Relaxed surfaces of N7Al7In5 (P3m1)

Miller indices refer to the conventional cell with roughly a = 3.1 Å, c = 64.6 Å. A slab's termination, or an adsorbate's site, needn't be the most stable one. Unless it was free, the lattice is the bulk crystal's, which may come from another functional.

A (0001) slab (14 Al, 10 In and 14 N atoms), relaxed in r2SCAN with the first 33 atoms held:
38
Lattice="3.1318 0 0 -1.5659 2.7122 0 0 0 75.8421" pbc="T T F"
N 0 1.808 11.886
Al 0 0 12.45
N 0 0 14.358
Al 0 1.808 14.925
N 0 1.808 16.833
Al 0 0 17.4
N 0 0 19.308
Al 0 1.808 19.875
N 0 1.808 21.783
Al 0 0 22.349
N 0 0 24.257
Al 0 1.808 24.824
N 0 1.808 26.732
Al 0 0 27.299
N 0 0 29.207
Al 0 1.808 29.773
N 0 1.808 31.681
Al 0 0 32.248
N 0 0 34.156
Al 0 1.808 34.723
N 0 1.808 36.631
Al 0 0 37.197
N 0 0 39.106
Al 0 1.808 39.673
N 0 1.808 41.584
Al 0 0 42.166
In 0 0 44.956
In 1.566 0.904 47.769
In 0 1.808 50.846
In 0 0 53.835
In 1.566 0.904 56.803
In 0 1.808 59.78
In 0 0 62.749
In 0 0 7.18
N 0 0 9.425
Al 0 1.808 9.977
In 1.566 0.904 65.722
In 0 1.808 68.636

A (0001) slab (14 Al, 10 In and 14 N atoms), relaxed in r2SCAN with the first 34 atoms held:
38
Lattice="3.1318 0 0 -1.5659 2.7122 0 0 0 75.8465" pbc="T T F"
In 1.566 0.904 13.127
In 0 1.808 16.104
In 0 0 19.072
In 1.566 0.904 22.03
In 0 1.808 24.996
In 0 0 28.077
N 0 0 30.335
Al 0 1.808 30.883
N 0 1.808 32.793
Al 0 0 33.357
N 0 0 35.265
Al 0 1.808 35.832
N 0 1.808 37.74
Al 0 0 38.307
N 0 0 40.215
Al 0 1.808 40.782
N 0 1.808 42.69
Al 0 0 43.257
N 0 0 45.164
Al 0 1.808 45.731
N 0 1.808 47.639
Al 0 0 48.206
N 0 0 50.114
Al 0 1.808 50.681
N 0 1.808 52.588
Al 0 0 53.155
N 0 0 55.063
Al 0 1.808 55.63
N 0 1.808 57.538
Al 0 0 58.104
N 0 0 60.013
Al 0 1.808 60.58
N 0 1.808 62.491
Al 0 0 63.073
In 0 1.808 7.17
In 0 0 10.101
In 0 0 65.861
In 1.566 0.904 68.639
